Relaxed structures from a DFT study of the basal 90° Shockley partial in GaN (P63mc)

They can include metastable forms and reference structures, such as a clean host or a free molecule. Learned potentials proposed many of the starting structures, and made any amorphous part.

A clean dipole's atoms and cell (144 Ga and 144 N atoms), relaxed in r2SCAN:
288
Lattice="17.3869 -15.6092 0.0642 15.6534 15.6092 0.0757 0 0 6.3672" pbc="T T T"
N 14.134 -5.523 0.059
N 12.204 -2.965 0.067
N 17.663 -2.921 0.081
Ga 13.973 -2.265 0.096
Ga 19.481 -2.29 0.082
N 19.224 -0.334 0.088
Ga 17.355 0.327 0.095
N 11.564 2.227 0.11
N 17.17 2.274 0.086
Ga 13.417 2.877 0.1
Ga 18.976 2.936 0.083
N 13.373 4.849 0.07
Ga 11.516 5.483 0.064
N 13.666 -0.329 0.181
Ga 11.625 0.259 0.234
Ga 8.249 0.288 1.405
N 9.546 -3.114 1.517
Ga 6.1 -2.277 1.548
Ga 2.813 0.335 1.544
N 14.991 -13.321 1.619
Ga 16.837 -12.663 1.623
N 16.896 -10.709 1.633
Ga 20.573 -10.072 1.641
Ga 15.081 -10.048 1.625
N 9.605 -8.132 1.595
N 15.077 -8.107 1.633
Ga 11.436 -7.493 1.621
Ga 16.905 -7.464 1.646
N 11.426 -5.576 1.634
Ga 9.576 -4.994 1.575
N 4.258 -2.939 1.562
N 0.932 -0.328 1.553
N 6.372 -0.339 1.566
N 8.653 2.234 1.565
N 3.07 2.299 1.559
Ga 4.962 2.915 1.556
N 10.574 4.822 1.649
N 5.017 4.896 1.579
Ga 8.725 5.471 1.602
N 8.747 7.476 1.607
N 14.3 7.466 1.642
Ga 10.596 8.118 1.629
Ga 16.141 8.118 1.65
N 10.617 10.105 1.63
N 16.177 10.068 1.641
Ga 14.355 10.717 1.636
Ga 19.834 10.733 1.647
N 14.458 12.673 1.628
Ga 16.332 13.333 1.631
N 20.589 -8.1 1.651
Ga 22.437 -7.471 1.652
N 16.867 -5.514 1.659
N 22.413 -5.483 1.651
Ga 15.017 -4.874 1.653
Ga 20.541 -4.879 1.661
Ga 26.171 -4.832 1.693
N 14.921 -2.929 1.67
N 20.458 -2.912 1.667
N 26.212 -2.82 1.724
Ga 11.286 -2.405 1.675
Ga 16.721 -2.278 1.674
Ga 22.304 -2.288 1.669
Ga 28.17 -2.257 1.71
N 16.504 -0.329 1.685
N 21.945 -0.327 1.67
N 28.563 -0.315 1.701
Ga 14.633 0.328 1.696
Ga 20.038 0.33 1.69
Ga 30.434 0.34 1.7
N 14.413 2.278 1.682
N 19.9 2.272 1.678
N 25.287 2.367 1.701
Ga 10.556 2.819 1.672
Ga 16.232 2.927 1.675
Ga 21.687 2.976 1.7
Ga 27.122 3.031 1.699
N 16.162 4.874 1.663
N 21.644 4.89 1.674
N 27.103 4.943 1.692
Ga 14.305 5.507 1.653
Ga 19.802 5.537 1.667
Ga 25.274 5.564 1.677
N 19.788 7.465 1.657
Ga 21.614 8.122 1.662
N 21.638 10.042 1.655
Ga 25.513 0.478 1.874
N 10.869 -0.512 2.04
N 9.422 -0.492 2.726
N 6.942 -2.975 3.136
Ga 8.764 -2.379 3.09
N 3.628 -0.323 3.133
Ga 17.484 -15.278 3.214
N 17.704 -13.32 3.217
Ga 19.569 -12.668 3.217
Ga 14.167 -12.617 3.214
N 14.185 -10.68 3.22
N 19.637 -10.703 3.231
Ga 17.812 -10.063 3.228
Ga 12.363 -10.04 3.212
N 12.347 -8.117 3.216
N 17.822 -8.106 3.237
Ga 8.691 -7.508 3.19
Ga 14.171 -7.468 3.229
Ga 19.661 -7.47 3.244
N 8.694 -5.602 3.18
N 14.143 -5.533 3.244
Ga 6.891 -4.903 3.163
Ga 12.297 -4.918 3.234
Ga 3.4 -2.264 3.151
Ga 5.545 0.306 3.164
N 5.846 2.283 3.159
Ga 7.751 2.84 3.177
N 7.79 4.847 3.198
N 13.386 4.875 3.249
Ga 5.956 5.514 3.178
Ga 11.519 5.486 3.228
N 11.526 7.468 3.221
N 17.052 7.467 3.245
Ga 13.378 8.105 3.234
Ga 18.884 8.128 3.246
N 13.414 10.07 3.229
N 18.916 10.062 3.233
Ga 11.587 10.723 3.221
Ga 17.104 10.728 3.233
N 17.195 12.673 3.224
Ga 13.585 13.325 3.224
N 23.361 -8.1 3.252
Ga 25.214 -7.475 3.263
N 19.627 -5.505 3.256
N 25.205 -5.475 3.271
Ga 17.765 -4.876 3.253
Ga 23.329 -4.886 3.263
N 12.231 -2.995 3.256
N 17.663 -2.92 3.269
N 23.25 -2.924 3.268
N 29.078 -2.924 3.282
Ga 13.996 -2.286 3.263
Ga 19.489 -2.3 3.268
Ga 25.106 -2.282 3.273
N 24.499 -0.37 3.274
N 13.813 -0.337 3.289
N 19.219 -0.344 3.277
N 31.266 -0.336 3.288
Ga 17.331 0.322 3.29
Ga 22.741 0.363 3.272
Ga 27.722 0.46 3.284
N 11.623 2.256 3.251
N 17.162 2.27 3.274
N 22.607 2.297 3.27
N 28.006 2.4 3.283
Ga 13.454 2.921 3.263
Ga 18.968 2.933 3.27
Ga 24.389 3.026 3.274
N 18.911 4.871 3.26
N 24.368 4.931 3.271
Ga 17.063 5.523 3.257
Ga 22.535 5.558 3.263
N 22.516 7.468 3.254
Ga 11.978 0.318 3.368
Ga 9.26 0.244 4.634
N 4.24 -2.963 4.734
N 9.562 -3.037 4.716
Ga 6.086 -2.273 4.73
N 6.311 -0.413 4.685
N 0.94 -0.329 4.743
Ga 2.825 0.328 4.742
Ga 25.52 0.478 4.672
N 8.803 2.209 4.719
N 3.063 2.294 4.747
Ga 4.945 2.921 4.748
N 14.992 -13.32 4.809
Ga 16.838 -12.663 4.813
N 16.897 -10.709 4.82
Ga 20.568 -10.069 4.825
Ga 15.082 -10.048 4.818
N 9.608 -8.14 4.781
N 15.078 -8.108 4.824
N 20.588 -8.098 4.837
Ga 11.431 -7.488 4.806
Ga 16.905 -7.463 4.83
N 11.418 -5.57 4.82
N 16.864 -5.512 4.843
Ga 9.583 -4.943 4.765
Ga 15.015 -4.868 4.839
N 26.212 -2.821 4.824
Ga 11.313 -2.298 4.833
N 25.286 2.368 4.85
Ga 10.641 2.88 4.837
Ga 21.689 2.977 4.839
N 5.009 4.899 4.766
N 10.599 4.853 4.828
N 16.155 4.868 4.849
Ga 8.738 5.489 4.784
Ga 14.299 5.506 4.849
Ga 19.803 5.539 4.85
N 8.751 7.486 4.792
N 14.298 7.466 4.832
N 19.787 7.468 4.84
Ga 10.602 8.117 4.813
Ga 16.14 8.119 4.835
Ga 21.614 8.124 4.843
N 21.635 10.044 4.825
N 10.619 10.104 4.81
N 16.179 10.069 4.827
Ga 14.355 10.717 4.822
Ga 19.827 10.725 4.826
N 14.459 12.673 4.819
Ga 16.334 13.331 4.82
Ga 22.436 -7.47 4.852
N 22.413 -5.484 4.873
Ga 20.542 -4.88 4.853
Ga 26.172 -4.834 4.853
N 14.909 -2.92 4.866
N 20.46 -2.913 4.865
Ga 16.713 -2.275 4.864
Ga 22.305 -2.288 4.868
Ga 28.17 -2.257 4.853
N 11.191 -0.376 4.903
N 16.468 -0.326 4.89
N 21.948 -0.328 4.874
N 28.566 -0.316 4.866
Ga 14.568 0.313 4.935
Ga 20.045 0.331 4.858
Ga 30.434 0.34 4.874
N 14.387 2.268 4.874
N 19.904 2.272 4.86
Ga 16.216 2.917 4.866
Ga 27.122 3.029 4.867
N 21.645 4.891 4.853
N 27.104 4.941 4.88
Ga 25.275 5.559 4.867
N 8.842 -0.507 6.242
N 8.687 -5.605 6.345
Ga 6.874 -4.917 6.348
N 6.889 -3.015 6.327
Ga 3.414 -2.268 6.329
Ga 8.695 -2.347 6.303
N 3.668 -0.326 6.334
Ga 5.614 0.286 6.269
N 5.865 2.272 6.325
Ga 7.772 2.834 6.3
Ga 17.475 -15.278 6.395
N 17.708 -13.322 6.401
Ga 14.13 -12.653 6.398
Ga 19.568 -12.666 6.403
N 14.167 -10.71 6.404
N 19.637 -10.702 6.415
Ga 17.814 -10.062 6.412
Ga 12.359 -10.033 6.394
N 12.348 -8.115 6.396
N 17.822 -8.106 6.421
N 23.372 -8.11 6.435
Ga 8.688 -7.509 6.364
Ga 14.167 -7.458 6.412
Ga 19.659 -7.471 6.428
Ga 25.218 -7.466 6.448
N 19.62 -5.508 6.439
Ga 12.287 -4.901 6.412
Ga 17.764 -4.876 6.436
Ga 23.373 -4.822 6.447
N 7.798 4.839 6.358
N 18.914 4.873 6.442
Ga 5.963 5.509 6.357
Ga 17.067 5.523 6.437
Ga 22.54 5.543 6.447
N 11.524 7.466 6.41
N 17.054 7.467 6.427
N 22.514 7.46 6.437
Ga 13.374 8.111 6.419
Ga 18.886 8.128 6.432
N 13.405 10.076 6.413
N 18.922 10.063 6.424
Ga 11.576 10.732 6.405
Ga 17.108 10.728 6.418
N 17.206 12.673 6.411
Ga 13.569 13.328 6.407
N 25.224 -5.456 6.455
N 29.045 -2.909 6.466
N 23.379 -2.783 6.452
Ga 25.335 -2.214 6.457
N 25.76 -0.265 6.459
N 31.259 -0.333 6.47
Ga 27.783 0.367 6.466
Ga 22.51 0.47 6.456
N 22.604 2.335 6.454
N 27.931 2.307 6.467
Ga 24.428 2.98 6.458
N 24.374 4.9 6.456

A clean dipole's atoms and cell (144 Ga and 144 N atoms), relaxed in r2SCAN:
288
Lattice="17.3874 -15.6156 -0.0313 15.664 15.6156 -0.0253 0 0 6.3672" pbc="T T T"
Ga 21.728 -10.074 -0.039
N 10.75 -8.121 -0.019
N 16.212 -8.111 -0.029
N 21.75 -8.097 -0.036
Ga 18.046 -7.465 -0.031
Ga 23.603 -7.46 -0.041
N 7.087 -5.607 -0.012
N 18.01 -5.512 -0.027
N 23.594 -5.456 -0.039
Ga 16.155 -4.863 -0.025
Ga 21.711 -4.872 -0.031
N 5.299 -3.009 -0.009
N 10.624 -2.995 -0.019
N 16.059 -2.916 -0.021
N 21.647 -2.913 -0.023
Ga 7.138 -2.432 -0.01
Ga 12.385 -2.262 -0.021
Ga 17.875 -2.28 -0.02
Ga 23.491 -2.245 -0.018
N 7.201 -0.541 -0.005
N 12.201 -0.324 -0.021
N 17.669 -0.329 -0.01
N 22.98 -0.325 0.042
Ga 15.787 0.328 -0.017
Ga 21.154 0.336 -0.004
N 15.581 2.28 -0.019
N 21.03 2.28 -0.013
Ga 6.124 2.903 -0.011
Ga 11.827 2.892 -0.019
Ga 17.396 2.921 -0.018
Ga 22.798 3.017 -0.036
N 17.322 4.87 -0.024
N 22.784 4.927 -0.029
Ga 15.472 5.516 -0.023
Ga 20.94 5.538 -0.025
N 20.923 7.46 -0.03
Ga 17.29 8.119 -0.028
Ga 22.751 8.099 -0.035
Ga 20.941 10.683 -0.034
N 26.379 -5.495 1.536
Ga 26.503 -2.259 1.521
N 26.816 -0.282 1.461
N 32.411 -0.34 1.521
Ga 28.847 0.359 1.49
N 29.048 2.294 1.53
Ga 25.541 3.03 1.519
N 25.52 4.938 1.542
N 18.841 -13.322 1.553
Ga 15.238 -12.662 1.554
N 15.292 -10.717 1.559
N 20.785 -10.706 1.553
Ga 18.955 -10.064 1.556
Ga 13.483 -10.037 1.56
N 13.476 -8.109 1.567
N 18.972 -8.106 1.56
N 24.52 -8.119 1.551
Ga 9.837 -7.49 1.572
Ga 15.299 -7.453 1.564
Ga 20.816 -7.467 1.559
N 9.828 -5.583 1.573
N 15.261 -5.513 1.566
N 20.789 -5.499 1.566
Ga 7.995 -4.981 1.579
Ga 13.413 -4.858 1.569
Ga 18.921 -4.875 1.565
Ga 24.541 -4.817 1.553
N 7.967 -3.087 1.581
N 13.319 -2.923 1.571
N 18.836 -2.919 1.572
N 24.556 -2.78 1.561
Ga 4.499 -2.281 1.583
Ga 9.729 -2.317 1.574
Ga 15.114 -2.263 1.57
Ga 20.666 -2.282 1.575
N 9.571 -0.441 1.568
N 4.771 -0.339 1.585
N 14.924 -0.317 1.572
N 20.389 -0.33 1.623
Ga 1.225 0.334 1.582
Ga 6.757 0.298 1.585
Ga 13.032 0.323 1.57
Ga 18.513 0.321 1.594
Ga 23.64 0.498 1.582
N 7.046 2.242 1.581
N 12.802 2.285 1.572
N 18.321 2.267 1.578
N 23.727 2.369 1.562
Ga 8.984 2.794 1.575
Ga 3.329 2.944 1.584
Ga 14.631 2.92 1.572
Ga 20.118 2.934 1.578
N 8.959 4.819 1.575
N 14.558 4.879 1.569
N 20.059 4.87 1.567
Ga 7.128 5.498 1.58
Ga 12.696 5.5 1.57
Ga 18.216 5.52 1.568
Ga 23.686 5.568 1.557
N 12.692 7.471 1.568
N 18.193 7.462 1.564
N 23.673 7.478 1.556
Ga 8.986 8.122 1.573
Ga 14.538 8.11 1.566
Ga 20.019 8.111 1.562
N 20.038 10.038 1.558
N 14.574 10.071 1.562
Ga 12.747 10.707 1.563
Ga 18.238 10.726 1.56
N 12.857 12.671 1.556
N 18.316 12.674 1.558
Ga 14.733 13.322 1.557
N 16.104 -13.332 3.142
Ga 17.96 -12.666 3.143
N 18.028 -10.711 3.147
Ga 16.207 -10.057 3.15
Ga 21.729 -10.076 3.146
N 21.752 -8.099 3.149
Ga 23.603 -7.459 3.144
N 23.597 -5.453 3.148
Ga 27.35 -4.883 3.122
N 27.436 -2.907 3.102
Ga 29.348 -2.293 3.108
N 29.684 -0.336 3.071
Ga 31.559 0.331 3.099
Ga 26.457 0.497 3.132
N 26.372 2.37 3.14
Ga 28.233 3.004 3.13
N 22.789 4.923 3.146
Ga 26.422 5.586 3.132
Ga 22.751 8.1 3.147
Ga 20.941 10.683 3.15
N 12.577 -10.694 3.154
N 10.75 -8.12 3.162
N 16.212 -8.11 3.154
Ga 12.568 -7.454 3.159
Ga 18.046 -7.465 3.152
N 7.087 -5.607 3.171
N 12.542 -5.53 3.161
N 18.008 -5.513 3.155
Ga 10.697 -4.903 3.165
Ga 16.153 -4.864 3.158
Ga 21.721 -4.857 3.153
N 5.299 -3.008 3.174
N 10.624 -2.995 3.165
N 16.055 -2.919 3.162
N 21.676 -2.879 3.164
Ga 7.138 -2.432 3.173
Ga 12.386 -2.262 3.163
Ga 17.87 -2.281 3.163
Ga 23.538 -2.236 3.173
N 7.201 -0.541 3.178
N 2.063 -0.326 3.177
N 12.204 -0.324 3.163
N 17.645 -0.334 3.172
N 23.252 -0.267 3.249
Ga 3.952 0.328 3.178
Ga 10.239 0.263 3.161
Ga 15.777 0.328 3.166
Ga 21.241 0.346 3.21
N 9.979 2.244 3.166
N 4.222 2.292 3.176
N 15.577 2.281 3.165
N 21.051 2.279 3.166
Ga 6.124 2.903 3.174
Ga 11.828 2.892 3.164
Ga 17.391 2.923 3.166
Ga 22.82 3.011 3.176
N 6.171 4.878 3.173
N 11.768 4.868 3.163
N 17.319 4.871 3.161
Ga 9.9 5.463 3.166
Ga 15.47 5.517 3.161
Ga 20.944 5.536 3.155
N 9.908 7.467 3.165
N 15.455 7.472 3.158
N 20.924 7.459 3.153
Ga 11.763 8.1 3.16
Ga 17.29 8.119 3.156
N 11.793 10.079 3.155
N 17.323 10.068 3.153
Ga 15.505 10.718 3.153
N 15.605 12.675 3.15
Ga 17.464 13.337 3.15
N 18.836 -13.322 4.737
Ga 15.248 -12.659 4.736
N 15.296 -10.714 4.741
N 20.784 -10.706 4.737
Ga 18.954 -10.065 4.74
Ga 13.485 -10.035 4.746
N 13.476 -8.108 4.749
N 18.971 -8.106 4.743
N 24.522 -8.118 4.734
Ga 15.3 -7.453 4.747
Ga 20.816 -7.467 4.739
N 20.788 -5.5 4.74
N 26.386 -5.489 4.721
Ga 18.919 -4.877 4.747
Ga 24.548 -4.812 4.741
Ga 26.556 -2.265 4.71
N 27.118 -0.351 4.663
N 32.384 -0.334 4.703
Ga 28.941 0.338 4.701
N 29.073 2.289 4.71
Ga 25.503 3.059 4.742
N 20.062 4.871 4.748
N 25.518 4.961 4.724
Ga 23.68 5.57 4.741
N 18.194 7.462 4.748
N 23.669 7.479 4.74
Ga 14.536 8.111 4.75
Ga 20.02 8.111 4.745
N 20.039 10.038 4.742
N 14.571 10.073 4.745
Ga 12.743 10.711 4.745
Ga 18.239 10.726 4.744
N 12.846 12.681 4.736
N 18.318 12.673 4.742
Ga 14.728 13.325 4.739
Ga 9.836 -7.494 4.757
N 9.827 -5.586 4.756
N 15.262 -5.513 4.751
Ga 7.995 -4.982 4.763
Ga 13.413 -4.858 4.753
N 7.967 -3.087 4.764
N 13.319 -2.923 4.755
N 18.832 -2.922 4.752
N 24.579 -2.774 4.759
Ga 4.5 -2.281 4.767
Ga 9.728 -2.317 4.757
Ga 15.115 -2.263 4.755
Ga 20.663 -2.294 4.756
N 9.57 -0.441 4.752
N 4.774 -0.34 4.768
N 14.925 -0.317 4.76
N 20.381 -0.342 4.76
Ga 1.213 0.335 4.765
Ga 6.761 0.298 4.769
Ga 13.032 0.323 4.756
Ga 18.506 0.32 4.755
N 7.047 2.242 4.765
N 12.802 2.285 4.756
N 18.324 2.267 4.755
N 23.699 2.397 4.758
Ga 8.984 2.794 4.758
Ga 3.326 2.943 4.768
Ga 14.631 2.92 4.756
Ga 20.12 2.935 4.757
N 8.96 4.819 4.758
N 14.558 4.879 4.753
Ga 7.129 5.499 4.764
Ga 12.696 5.5 4.754
Ga 18.217 5.521 4.751
N 12.692 7.471 4.752
Ga 8.988 8.125 4.757
Ga 23.98 0.473 4.939
Ga 26.129 0.469 6.128
N 16.101 -13.333 6.331
Ga 17.959 -12.666 6.33
N 12.586 -10.689 6.335
N 18.027 -10.711 6.332
Ga 16.206 -10.057 6.334
Ga 12.568 -7.455 6.343
N 12.542 -5.531 6.344
Ga 10.697 -4.904 6.348
Ga 27.351 -4.883 6.314
N 27.441 -2.905 6.313
Ga 29.351 -2.302 6.304
N 29.69 -0.348 6.309
Ga 10.238 0.263 6.345
Ga 31.565 0.329 6.307
N 9.979 2.244 6.35
N 26.414 2.39 6.3
Ga 28.227 2.999 6.297
N 11.768 4.868 6.347
Ga 9.9 5.463 6.349
Ga 26.428 5.582 6.318
N 9.908 7.467 6.348
N 15.456 7.472 6.341
Ga 11.763 8.1 6.344
N 11.794 10.08 6.339
N 17.322 10.068 6.336
Ga 15.504 10.719 6.336
N 15.604 12.675 6.33
Ga 17.463 13.338 6.332
N 2.063 -0.326 6.355
Ga 3.952 0.328 6.358
N 4.223 2.292 6.359
N 6.171 4.879 6.356

A clean dipole's atoms and cell (144 Ga and 144 N atoms), relaxed in r2SCAN:
288
Lattice="17.3878 -15.6154 0.0308 15.6638 15.6154 0.0248 0 0 6.3672" pbc="T T T"
Ga 17.466 -15.28 0.039
N 17.694 -13.321 0.037
Ga 19.569 -12.671 0.037
N 14.145 -10.716 0.031
N 19.638 -10.705 0.036
Ga 17.808 -10.063 0.033
Ga 12.335 -10.036 0.03
N 12.329 -8.108 0.023
Ga 8.69 -7.489 0.018
Ga 14.152 -7.451 0.026
Ga 25.227 -7.492 0.048
N 8.68 -5.582 0.017
N 14.114 -5.512 0.024
Ga 12.266 -4.856 0.021
Ga 3.352 -2.28 0.007
Ga 8.581 -2.316 0.017
N 8.424 -0.44 0.022
Ga 11.885 0.325 0.02
Ga 7.837 2.795 0.015
N 7.812 4.82 0.016
N 24.373 4.939 0.047
Ga 5.98 5.499 0.01
Ga 11.549 5.501 0.02
N 11.545 7.473 0.022
Ga 13.39 8.111 0.024
N 18.891 10.039 0.031
N 13.427 10.072 0.028
Ga 11.599 10.708 0.027
Ga 17.09 10.727 0.03
N 17.168 12.675 0.032
Ga 13.586 13.323 0.033
N 25.232 -5.493 0.053
N 29.097 -2.944 0.065
Ga 25.355 -2.258 0.068
N 25.668 -0.281 0.127
N 31.264 -0.339 0.068
Ga 27.699 0.36 0.099
N 27.901 2.295 0.059
Ga 24.394 3.032 0.071
Ga 29.755 2.955 0.06
N 21.833 -0.324 1.548
N 14.954 -13.332 1.626
Ga 16.811 -12.665 1.627
N 16.88 -10.71 1.625
Ga 15.058 -10.056 1.623
Ga 20.581 -10.073 1.628
N 9.603 -8.12 1.609
N 15.065 -8.11 1.618
N 20.603 -8.096 1.625
Ga 11.421 -7.454 1.615
Ga 16.899 -7.464 1.62
Ga 22.456 -7.46 1.63
N 11.395 -5.53 1.613
N 16.863 -5.511 1.617
N 22.447 -5.455 1.629
Ga 9.55 -4.902 1.61
Ga 15.008 -4.862 1.615
Ga 20.564 -4.871 1.621
Ga 26.204 -4.881 1.643
N 4.151 -3.008 1.599
N 9.477 -2.994 1.609
N 14.912 -2.915 1.611
N 20.5 -2.912 1.613
N 26.294 -2.904 1.644
Ga 5.99 -2.431 1.6
Ga 11.238 -2.26 1.611
Ga 16.728 -2.279 1.61
Ga 22.344 -2.244 1.608
N 6.054 -0.54 1.595
N 0.915 -0.325 1.603
N 11.054 -0.323 1.611
N 16.522 -0.328 1.6
N 28.543 -0.346 1.647
Ga 2.804 0.329 1.599
Ga 9.09 0.264 1.613
Ga 14.64 0.329 1.607
Ga 20.007 0.337 1.594
Ga 30.418 0.331 1.649
N 8.832 2.245 1.608
N 3.075 2.293 1.599
N 14.433 2.281 1.609
N 19.883 2.281 1.603
Ga 4.977 2.904 1.601
Ga 10.68 2.893 1.609
Ga 16.249 2.922 1.608
Ga 21.651 3.018 1.626
N 5.024 4.88 1.602
N 10.621 4.869 1.611
N 16.174 4.871 1.614
N 21.637 4.928 1.619
N 27.102 4.928 1.647
Ga 8.752 5.464 1.608
Ga 14.325 5.518 1.613
Ga 19.793 5.539 1.615
Ga 25.281 5.583 1.639
N 8.761 7.468 1.609
N 14.308 7.473 1.616
N 19.775 7.461 1.62
Ga 10.616 8.102 1.613
Ga 16.143 8.12 1.618
Ga 21.603 8.1 1.625
N 21.604 10.01 1.627
N 10.647 10.081 1.618
N 16.175 10.07 1.621
Ga 14.357 10.719 1.621
Ga 19.793 10.683 1.623
N 14.457 12.676 1.627
Ga 16.316 13.338 1.625
Ga 28.204 -2.301 1.652
N 25.267 2.391 1.656
Ga 27.08 3 1.659
Ga 24.982 0.47 1.828
Ga 22.833 0.474 3.019
Ga 17.453 -15.279 3.223
N 17.689 -13.321 3.22
Ga 14.101 -12.657 3.221
Ga 19.566 -12.671 3.22
N 14.149 -10.713 3.216
N 19.637 -10.705 3.219
Ga 17.806 -10.064 3.217
Ga 12.338 -10.033 3.211
N 12.329 -8.106 3.208
N 17.824 -8.105 3.213
N 23.375 -8.117 3.222
Ga 8.689 -7.493 3.2
Ga 14.153 -7.451 3.21
Ga 19.668 -7.466 3.218
Ga 25.228 -7.49 3.231
N 8.68 -5.584 3.201
N 14.115 -5.512 3.206
N 19.64 -5.499 3.217
N 25.239 -5.488 3.236
Ga 6.847 -4.981 3.194
Ga 12.266 -4.857 3.204
Ga 17.772 -4.876 3.21
Ga 23.401 -4.811 3.216
N 6.819 -3.086 3.193
N 12.172 -2.921 3.202
N 17.685 -2.921 3.205
N 23.432 -2.773 3.198
Ga 3.353 -2.281 3.191
Ga 8.581 -2.316 3.2
Ga 13.968 -2.262 3.203
Ga 19.516 -2.293 3.201
Ga 25.408 -2.264 3.246
N 8.423 -0.44 3.206
N 3.627 -0.339 3.189
N 13.778 -0.316 3.197
N 19.234 -0.341 3.198
Ga 5.613 0.298 3.188
Ga 11.885 0.325 3.201
Ga 17.359 0.321 3.202
N 5.9 2.243 3.192
N 11.655 2.286 3.201
N 17.177 2.268 3.202
N 27.926 2.29 3.247
N 22.552 2.397 3.199
Ga 7.837 2.795 3.199
Ga 13.484 2.921 3.201
Ga 18.973 2.936 3.2
Ga 24.356 3.06 3.215
N 7.812 4.82 3.199
N 13.41 4.88 3.204
N 18.915 4.872 3.209
N 24.371 4.962 3.233
Ga 5.981 5.5 3.193
Ga 11.549 5.501 3.203
Ga 17.07 5.522 3.206
Ga 22.533 5.571 3.216
N 11.544 7.472 3.205
N 17.047 7.463 3.209
N 22.522 7.48 3.217
Ga 13.389 8.112 3.208
Ga 18.873 8.111 3.212
N 18.892 10.039 3.215
N 13.423 10.074 3.212
Ga 11.595 10.713 3.213
Ga 17.091 10.727 3.213
N 17.17 12.674 3.215
Ga 13.58 13.326 3.218
N 29.086 -2.934 3.251
N 25.971 -0.35 3.293
N 31.237 -0.333 3.253
Ga 27.793 0.339 3.256
N 22.105 -0.266 4.709
Ga 20.094 0.347 4.748
N 14.957 -13.331 4.815
Ga 16.812 -12.665 4.814
N 16.881 -10.71 4.81
Ga 15.059 -10.055 4.808
Ga 20.582 -10.075 4.811
N 9.603 -8.118 4.795
N 15.065 -8.109 4.803
N 20.605 -8.099 4.808
Ga 11.421 -7.452 4.799
Ga 16.898 -7.464 4.805
Ga 22.456 -7.458 4.813
N 11.395 -5.529 4.796
N 16.861 -5.512 4.802
N 22.45 -5.452 4.809
Ga 9.55 -4.902 4.793
Ga 15.006 -4.863 4.799
Ga 20.574 -4.856 4.804
Ga 26.203 -4.881 4.835
N 4.151 -3.007 4.783
N 9.477 -2.994 4.792
N 14.908 -2.918 4.796
N 20.529 -2.879 4.793
Ga 5.99 -2.431 4.784
Ga 11.239 -2.261 4.794
Ga 16.723 -2.28 4.794
Ga 28.2 -2.292 4.848
Ga 22.39 -2.235 4.784
N 6.054 -0.54 4.78
N 0.916 -0.325 4.78
N 11.057 -0.322 4.795
N 16.498 -0.333 4.785
Ga 2.804 0.329 4.78
Ga 9.091 0.264 4.796
Ga 14.63 0.33 4.791
Ga 25.309 0.498 4.824
N 8.832 2.245 4.792
N 3.075 2.293 4.781
N 14.43 2.282 4.793
N 19.903 2.28 4.791
N 25.225 2.372 4.817
Ga 4.977 2.904 4.783
Ga 10.681 2.893 4.793
Ga 16.244 2.924 4.792
Ga 21.673 3.012 4.781
Ga 27.086 3.005 4.827
N 5.024 4.879 4.784
N 10.621 4.869 4.794
N 16.172 4.872 4.797
N 21.642 4.924 4.811
N 27.094 4.923 4.828
Ga 8.752 5.464 4.791
Ga 14.323 5.518 4.796
Ga 19.797 5.537 4.802
Ga 25.275 5.587 4.825
N 8.761 7.468 4.792
N 14.308 7.474 4.799
N 19.777 7.46 4.804
Ga 10.615 8.101 4.797
Ga 16.143 8.12 4.801
Ga 21.604 8.101 4.81
N 21.604 10.01 4.811
N 10.646 10.08 4.802
N 16.175 10.069 4.804
Ga 14.357 10.719 4.804
Ga 19.793 10.684 4.807
N 14.458 12.676 4.807
Ga 16.316 13.338 4.806
N 26.289 -2.905 4.854
N 28.537 -0.335 4.886
Ga 30.411 0.332 4.858
N 19.242 -0.329 6.334
N 17.825 -8.105 6.397
N 23.373 -8.118 6.406
Ga 19.669 -7.466 6.398
N 19.642 -5.499 6.391
Ga 6.847 -4.98 6.378
Ga 17.774 -4.874 6.392
Ga 23.393 -4.816 6.404
N 6.82 -3.085 6.376
N 12.171 -2.921 6.387
N 17.688 -2.918 6.385
N 23.409 -2.779 6.396
Ga 13.967 -2.262 6.387
Ga 19.519 -2.282 6.382
N 3.623 -0.338 6.372
N 13.777 -0.316 6.385
Ga 5.609 0.299 6.372
Ga 17.366 0.322 6.363
Ga 22.493 0.499 6.376
N 5.899 2.243 6.376
N 11.655 2.286 6.386
N 17.174 2.268 6.38
N 22.58 2.37 6.395
Ga 13.484 2.921 6.386
Ga 18.971 2.935 6.379
N 13.411 4.88 6.388
N 18.912 4.871 6.39
Ga 17.068 5.522 6.389
Ga 22.539 5.569 6.4
N 17.046 7.463 6.393
N 22.526 7.479 6.401
Ga 18.872 8.112 6.395

The stacking fault alone (6 Ga and 6 N atoms), relaxed in r2SCAN:
12
Lattice="2.7571 0 1.5918 -1.8381 15.5645 0 0 0 3.1836" pbc="T T T"
Ga -0.919 8.104 1.592
N -0.919 10.055 1.592
Ga -0.919 13.289 1.592
N -0.919 15.242 1.592
Ga 0 0.321 3.184
N 0 2.273 3.184
Ga 1.838 2.918 3.184
N 1.838 4.869 3.184
Ga 0 5.511 3.184
N 0 7.462 3.184
Ga 0 10.697 3.184
N 0 12.648 3.184
